Relaxed structures from a DFT study of GaEt3 adsorbed on amorphous SiO2 with 4.1 OH per nm²

They can include metastable forms and reference structures, such as a clean host or a free molecule. Learned potentials proposed many of the starting structures, and made any amorphous part.

A slab (C6GaH27O60Si29), relaxed in r2SCAN+rVV10 with the first 34 atoms held:
123
Lattice="12.0481 0 0 -0.1842 12.0409 0 0 0 32" pbc="T T F"
H 6.495 8.504 5
H 1.397 2.37 5.221
H 5.891 4.253 5.189
H 11.44 11.547 5.236
O 0.269 11.591 5.618
O 0.771 2.226 5.933
O 8.161 3.645 6.092
H 10.633 4.226 6.212
Si 6.606 3.958 6.436
Si 6.571 8.685 6.449
Si 0.771 0.764 6.654
O 7.192 10.182 6.744
H 2.94 4.14 6.884
Si 9.444 3.98 7.027
O 5.941 2.668 7.147
O 7.549 7.546 7.092
O 5.076 8.57 7.086
O 2.237 0.405 7.21
O 6.488 5.182 7.481
O 9.145 0.083 7.704
O 11.695 0.874 7.784
O 9.067 5.368 7.81
O 3.884 10.753 7.875
O 9.703 2.679 7.951
Si 7.654 6.183 7.968
Si 7.948 10.878 8
Si 3.326 0.06 8.346
Si 10.2 1.178 8.301
Si 4.285 9.267 8.312
O 8.806 9.659 8.647
O 2.967 8.441 8.835
O 6.863 11.426 9.101
O 5.329 9.28 9.562
O 2.308 11.819 9.685
Si 3.025 4.296 8.326
O 3.031 5.893 8.441
O 4.47 1.163 8.659
Si 5.364 2.511 8.662
O 4.39 3.746 8.991
O 1.815 3.594 9.147
O 7.33 6.418 9.538
Si 2.856 7.014 9.559
O 6.546 2.604 9.776
O 10.35 1.1 9.905
O 1.403 6.766 10.243
Si 9.195 9.479 10.22
O 11.737 3.285 10.532
O 10.665 10.031 10.538
O 4.136 7.02 10.566
Si 1.307 3.313 10.661
O 9.008 7.964 10.716
Si 7.099 11.488 10.704
O 9.041 3.182 10.764
Si 10.459 2.378 10.906
Si 4.962 8.392 10.909
Si 7.61 2.433 10.984
Si 7.663 7.082 10.969
Si 2.013 0.278 11.146
O 7.957 0.857 11.066
O 8.165 10.355 11.104
O 1.95 1.913 11.208
O 0.337 11.79 11.417
O 6.41 7.992 11.489
O 1.708 4.576 11.633
Si 1.183 6.125 11.721
O 5.849 11.307 11.711
O 3.966 9.244 11.847
Si 11.381 10.62 11.864
O 7.96 6.052 12.171
O 11.727 6.112 12.341
O 2.774 11.613 12.262
O 10.731 1.873 12.406
O 7.079 2.792 12.469
O 0.135 9.351 12.468
O 1.944 7.22 12.66
O 10.314 11.319 12.903
Si 3.372 10.264 12.954
H 3.844 4.964 13.34
H 5.589 4.999 13.273
Si 1.146 8.459 13.38
Si 5.955 11.256 13.36
Si 10.275 0.796 13.52
H 3.924 2.352 13.524
H 4.696 6.496 13.532
H 8.031 10.406 13.452
Si 8.264 6.432 13.735
Si 7.3 1.912 13.833
C 4.725 5.432 13.789
O 9.743 7.115 13.785
O 7.158 10.27 13.84
O 6.238 0.713 13.912
O 8.748 1.164 13.9
H 1.46 2.314 13.925
Si 11.234 6.538 13.851
O 2.27 9.502 13.876
O 4.582 10.655 13.934
H 7.099 8.339 14.162
O 7.18 7.402 14.397
O 0.187 7.688 14.443
H 2.102 3.849 14.484
C 3.574 2.238 14.555
O 8.339 5.047 14.604
C 2.137 2.767 14.663
H 3.6 1.169 14.779
O 11.154 5.23 14.82
H 0.017 0.868 14.888
O 11.112 0.978 14.886
H 11.906 4.642 14.931
H 9.232 4.862 14.938
H 7.357 3.775 15.019
O 6.949 2.878 15.084
C 4.786 5.197 15.299
H 1.715 2.59 15.659
H 5.656 5.702 15.728
Ga 4.744 3.28 15.797
H 3.92 5.67 15.781
H 5.43 1.604 17.574
C 5.106 2.649 17.626
H 7.098 3.5 17.856
H 4.158 2.636 18.177
C 6.136 3.495 18.376
H 5.813 4.535 18.461
H 6.321 3.128 19.39

A slab (C6GaH27O60Si29), relaxed in r2SCAN+rVV10 with the first 34 atoms held:
123
Lattice="12.0481 0 0 -0.1842 12.0409 0 0 0 32" pbc="T T F"
H 6.495 8.504 5
H 1.397 2.37 5.221
H 5.891 4.253 5.189
H 11.44 11.547 5.236
O 0.269 11.591 5.618
O 0.771 2.226 5.933
O 8.161 3.645 6.092
H 10.633 4.226 6.212
Si 6.606 3.958 6.436
Si 6.571 8.685 6.449
Si 0.771 0.764 6.654
O 7.192 10.182 6.744
H 2.94 4.14 6.884
Si 9.444 3.98 7.027
O 5.941 2.668 7.147
O 7.549 7.546 7.092
O 5.076 8.57 7.086
O 2.237 0.405 7.21
O 6.488 5.182 7.481
O 9.145 0.083 7.704
O 11.695 0.874 7.784
O 9.067 5.368 7.81
O 3.884 10.753 7.875
O 9.703 2.679 7.951
Si 7.654 6.183 7.968
Si 7.948 10.878 8
Si 3.326 0.06 8.346
Si 10.2 1.178 8.301
Si 4.285 9.267 8.312
O 8.806 9.659 8.647
O 2.967 8.441 8.835
O 6.863 11.426 9.101
O 5.329 9.28 9.562
O 2.308 11.819 9.685
Si 3.013 4.295 8.332
O 3.007 5.891 8.464
O 4.472 1.165 8.661
Si 5.365 2.516 8.667
O 4.385 3.748 8.987
O 1.809 3.59 9.159
O 7.314 6.42 9.533
Si 2.85 7.021 9.576
O 6.534 2.628 9.804
O 10.345 1.087 9.902
Si 9.203 9.469 10.212
O 1.41 6.791 10.289
O 10.695 9.977 10.486
O 11.731 3.266 10.55
O 4.136 7.031 10.578
Si 1.298 3.307 10.674
O 8.998 7.956 10.711
Si 7.11 11.485 10.706
O 9.052 3.174 10.782
Si 10.46 2.348 10.922
Si 4.96 8.404 10.913
O 7.954 0.862 11.045
Si 7.614 2.437 10.999
Si 7.651 7.085 10.96
Si 2.013 0.28 11.143
O 8.191 10.364 11.1
O 1.952 1.913 11.22
O 0.339 11.775 11.365
O 6.408 8.001 11.492
O 1.684 4.571 11.648
O 5.873 11.31 11.734
Si 1.173 6.119 11.752
Si 11.438 10.559 11.798
O 3.969 9.258 11.854
O 7.931 6.043 12.158
O 11.7 6.155 12.337
O 0.247 9.305 12.349
O 2.769 11.622 12.269
O 10.737 1.806 12.408
O 7.134 2.77 12.515
O 1.959 7.162 12.735
O 10.367 11.2 12.854
Si 3.373 10.279 12.962
Si 1.179 8.456 13.374
Si 5.962 11.265 13.386
Si 10.333 0.661 13.478
H 8.031 10.405 13.549
Si 8.246 6.451 13.71
O 9.7 7.194 13.723
O 8.777 0.962 13.812
Si 7.405 1.835 13.834
Si 11.2 6.624 13.826
O 6.247 0.728 13.945
O 2.289 9.498 13.889
O 7.135 10.248 13.872
O 4.577 10.681 13.943
H 7.02 8.297 14.177
O 7.113 7.355 14.385
O 0.141 7.776 14.429
O 8.399 5.08 14.59
O 11.263 0.7 14.788
O 11.189 5.298 14.78
H 9.322 4.907 14.851
H 7.597 3.745 14.96
O 7.345 2.799 15.137
H 11.126 1.392 15.445
H 11.497 5.354 15.69
H 10.193 3.028 15.83
H 8.236 11.871 16.285
H 6.758 0.096 16.778
C 9.99 2.902 16.904
H 5.062 2.863 17.042
C 7.799 0.295 17.056
Ga 8.104 2.249 17.134
H 10.661 2.11 17.261
H 9.683 5.031 17.296
C 10.309 4.203 17.642
H 11.362 4.507 17.556
H 6.938 4.425 17.77
C 5.415 2.91 18.076
C 6.862 3.399 18.148
H 7.747 10.619 18.418
C 7.919 11.699 18.417
H 5.313 1.904 18.49
H 4.725 3.558 18.625
H 10.114 4.107 18.712
H 8.96 11.856 18.712
H 7.48 0.083 19.209
H 7.193 3.448 19.192

A slab (C6GaH27O60Si29), relaxed in r2SCAN+rVV10 with the first 34 atoms held:
123
Lattice="12.0481 0 0 -0.1842 12.0409 0 0 0 32" pbc="T T F"
H 6.495 8.504 5
H 1.397 2.37 5.221
H 5.891 4.253 5.189
H 11.44 11.547 5.236
O 0.269 11.591 5.618
O 0.771 2.226 5.933
O 8.161 3.645 6.092
H 10.633 4.226 6.212
Si 6.606 3.958 6.436
Si 6.571 8.685 6.449
Si 0.771 0.764 6.654
O 7.192 10.182 6.744
H 2.94 4.14 6.884
Si 9.444 3.98 7.027
O 5.941 2.668 7.147
O 7.549 7.546 7.092
O 5.076 8.57 7.086
O 2.237 0.405 7.21
O 6.488 5.182 7.481
O 9.145 0.083 7.704
O 11.695 0.874 7.784
O 9.067 5.368 7.81
O 3.884 10.753 7.875
O 9.703 2.679 7.951
Si 7.654 6.183 7.968
Si 7.948 10.878 8
Si 3.326 0.06 8.346
Si 10.2 1.178 8.301
Si 4.285 9.267 8.312
O 8.806 9.659 8.647
O 2.967 8.441 8.835
O 6.863 11.426 9.101
O 5.329 9.28 9.562
O 2.308 11.819 9.685
Si 3.024 4.294 8.326
O 3.031 5.891 8.44
O 4.471 1.162 8.658
Si 5.364 2.511 8.661
O 4.391 3.745 8.991
O 1.816 3.588 9.146
O 7.331 6.416 9.539
Si 2.858 7.013 9.556
O 6.547 2.605 9.774
O 10.354 1.104 9.905
O 1.405 6.766 10.24
Si 9.195 9.477 10.219
O 11.742 3.288 10.54
O 10.668 10.022 10.536
O 4.139 7.02 10.564
Si 1.312 3.309 10.663
O 9.007 7.963 10.716
Si 7.1 11.491 10.702
O 9.043 3.185 10.762
Si 10.461 2.382 10.907
Si 4.963 8.39 10.909
Si 7.613 2.435 10.98
Si 7.664 7.081 10.969
Si 2.011 0.274 11.148
O 7.963 0.858 11.059
O 8.163 10.355 11.104
O 1.949 1.908 11.209
O 0.334 11.782 11.412
O 6.411 7.99 11.489
O 1.724 4.574 11.626
Si 1.194 6.119 11.717
O 5.849 11.317 11.709
O 3.972 9.242 11.851
Si 11.384 10.61 11.863
O 7.966 6.056 12.176
O 11.739 6.101 12.339
O 2.775 11.606 12.259
O 10.726 1.876 12.409
O 7.084 2.791 12.465
O 0.138 9.344 12.472
O 1.953 7.216 12.656
O 10.296 11.299 12.89
Si 3.372 10.262 12.956
H 3.886 5.029 13.348
H 5.63 5.052 13.271
Si 1.154 8.452 13.38
H 8.006 10.382 13.358
Si 5.95 11.265 13.358
Si 10.273 0.78 13.497
H 3.866 2.444 13.517
H 4.749 6.554 13.541
Si 8.278 6.44 13.738
Si 7.301 1.908 13.828
C 4.773 5.489 13.794
Si 11.251 6.523 13.849
O 9.763 7.111 13.787
O 7.167 10.288 13.827
O 6.223 0.722 13.914
O 8.74 1.137 13.885
O 2.275 9.495 13.879
O 4.583 10.658 13.935
H 1.396 2.535 14.001
H 7.115 8.355 14.153
O 7.209 7.424 14.403
O 0.2 7.676 14.445
H 2.162 4.053 14.495
C 3.524 2.349 14.553
O 8.35 5.058 14.611
C 2.126 2.973 14.691
O 11.244 0.991 14.771
H 3.481 1.279 14.773
O 11.172 5.211 14.813
H 11.906 4.591 14.867
H 9.247 4.866 14.931
H 7.382 3.777 15.008
O 6.977 2.878 15.082
C 4.84 5.246 15.303
H 11.196 0.391 15.517
H 1.726 2.836 15.702
H 5.72 5.732 15.73
Ga 4.75 3.326 15.785
H 3.984 5.731 15.792
H 5.467 1.646 17.547
C 5.126 2.685 17.61
H 7.104 3.566 17.835
H 4.18 2.651 18.164
C 6.146 3.542 18.36
H 5.808 4.577 18.453
H 6.342 3.172 19.371

A slab (C6GaH27O60Si29), relaxed in r2SCAN+rVV10 with the first 34 atoms held:
123
Lattice="12.0481 0 0 -0.1842 12.0409 0 0 0 32" pbc="T T F"
H 6.495 8.504 5
H 1.397 2.37 5.221
H 5.891 4.253 5.189
H 11.44 11.547 5.236
O 0.269 11.591 5.618
O 0.771 2.226 5.933
O 8.161 3.645 6.092
H 10.633 4.226 6.212
Si 6.606 3.958 6.436
Si 6.571 8.685 6.449
Si 0.771 0.764 6.654
O 7.192 10.182 6.744
H 2.94 4.14 6.884
Si 9.444 3.98 7.027
O 5.941 2.668 7.147
O 7.549 7.546 7.092
O 5.076 8.57 7.086
O 2.237 0.405 7.21
O 6.488 5.182 7.481
O 9.145 0.083 7.704
O 11.695 0.874 7.784
O 9.067 5.368 7.81
O 3.884 10.753 7.875
O 9.703 2.679 7.951
Si 7.654 6.183 7.968
Si 7.948 10.878 8
Si 3.326 0.06 8.346
Si 10.2 1.178 8.301
Si 4.285 9.267 8.312
O 8.806 9.659 8.647
O 2.967 8.441 8.835
O 6.863 11.426 9.101
O 5.329 9.28 9.562
O 2.308 11.819 9.685
Si 3.015 4.297 8.332
O 3.01 5.893 8.464
O 4.471 1.165 8.66
Si 5.365 2.515 8.666
O 4.386 3.748 8.988
O 1.81 3.597 9.162
O 7.319 6.419 9.535
Si 2.85 7.022 9.576
O 6.536 2.622 9.798
O 10.348 1.088 9.902
Si 9.203 9.47 10.213
O 1.408 6.788 10.287
O 10.692 9.986 10.491
O 11.735 3.267 10.555
O 4.134 7.032 10.58
Si 1.302 3.311 10.677
O 9 7.958 10.714
Si 7.11 11.486 10.704
O 9.053 3.176 10.765
Si 10.46 2.352 10.919
Si 4.96 8.405 10.914
Si 7.618 2.439 10.992
Si 7.652 7.084 10.963
Si 2.015 0.283 11.144
O 7.954 0.862 11.055
O 8.189 10.363 11.1
O 1.957 1.917 11.22
O 0.338 11.784 11.373
O 6.408 8.002 11.491
O 1.688 4.575 11.654
O 5.868 11.303 11.723
Si 1.178 6.125 11.756
Si 11.428 10.574 11.805
O 3.969 9.26 11.854
O 7.931 6.046 12.165
O 2.774 11.627 12.267
O 10.722 1.818 12.411
O 11.715 6.147 12.366
O 0.232 9.318 12.364
O 7.143 2.787 12.503
O 1.964 7.179 12.726
O 10.349 11.223 12.85
Si 3.376 10.284 12.962
Si 1.178 8.467 13.373
Si 5.961 11.272 13.374
Si 10.318 0.681 13.488
H 8.032 10.411 13.508
Si 8.238 6.458 13.719
O 9.7 7.184 13.742
Si 7.388 1.86 13.831
O 6.242 0.739 13.912
O 8.774 1.003 13.859
Si 11.2 6.628 13.852
O 2.289 9.508 13.887
O 7.147 10.273 13.868
O 4.582 10.683 13.941
H 7.031 8.327 14.166
O 7.111 7.384 14.374
O 0.155 7.777 14.434
O 8.365 5.088 14.601
O 11.269 0.719 14.784
O 11.115 5.363 14.878
H 7.542 3.766 14.965
H 9.241 4.969 15.007
O 7.251 2.828 15.119
H 11.894 5.024 15.322
H 11.059 1.318 15.506
H 4.475 1.772 15.827
H 9.959 3.048 15.81
H 5.641 4.89 15.991
H 6.291 0.146 16.66
H 3.818 0.431 16.761
C 4.47 1.31 16.818
C 10.105 2.907 16.888
H 9.266 0.904 16.974
H 11.163 2.647 17.046
C 5.558 4.907 17.081
C 5.883 0.952 17.281
Ga 7.209 2.419 17.291
H 9.968 3.891 17.346
H 4.65 4.357 17.337
H 5.401 5.952 17.366
C 9.126 1.88 17.454
H 3.998 2.02 17.501
H 7.669 4.921 17.54
C 6.79 4.302 17.758
H 5.848 0.536 18.295
H 9.344 1.717 18.515
H 6.672 4.35 18.847

The free adsorbate (C6GaH15), relaxed in r2SCAN+rVV10:
22
C6GaH15
Ga 0.238 -0.336 0.04
C -2.365 -1.062 -0.949
C -0.886 -1.415 -1.171
H -3.025 -1.633 -1.609
H -2.683 -1.271 0.076
H -2.563 -0.004 -1.138
H -0.613 -1.22 -2.211
H -0.727 -2.481 -0.992
C 1.481 -0.035 2.716
C 0.75 -1.028 1.813
H 0.871 0.849 2.915
H 1.745 -0.471 3.684
H 2.407 0.318 2.257
H 1.362 -1.923 1.648
H -0.159 -1.399 2.3
C 0.411 1.878 -1.923
C 0.739 1.5 -0.479
H 0.937 1.237 -2.634
H -0.656 1.772 -2.133
H 0.685 2.911 -2.155
H 0.239 2.181 0.221
H 1.808 1.633 -0.276
